Relaxed structures: P4/mmm NbIr(110) on Fm-3m Cu(100)

2 cells of NbIr(110) on 5 of Cu(100), with [1-1-1] along [01-3]; the film is strained by +3.5% and −1.1% in the plane and −1.4% along its normal. The learned potential PET-MAD placed the film on the substrate, for up to three pairs of terminations. DFT then relaxed up to 6 Å on each side of the interface, with the rest of the substrate held and the rest of the film rigid, and the same atoms of each slab alone.

The strained slab of P4/mmm NbIr(110) alone (12 Ir and 12 Nb atoms), relaxed in r2SCAN+rVV10:
24
Lattice="2.5239 5.0479 0 -5.0479 2.5239 0 0 0 24" pbc="T T F"
Nb -3.241 4.644 7.03
Nb 0.55 5.892 7.034
Ir -0.616 3.071 7.107
Ir -1.872 6.859 7.108
Nb 0.006 1.227 9.023
Ir -2.53 2.513 9.021
Ir 1.254 3.781 9.019
Nb -1.262 5.01 9.022
Ir -0.639 3.15 11.002
Nb -3.165 4.415 11.006
Nb 0.62 5.679 11.005
Ir -1.902 6.936 11.002
Nb -0.018 1.28 13.004
Ir -2.533 2.521 12.999
Ir 1.253 3.783 12.999
Nb -1.28 5.066 13.004
Ir -0.629 3.129 15.01
Nb -3.141 4.351 15.013
Nb 0.645 5.613 15.013
Ir -1.891 6.915 15.01
Ir -2.514 2.492 16.929
Ir 1.272 3.754 16.929
Nb -0.091 1.527 17.022
Nb -1.353 5.313 17.022
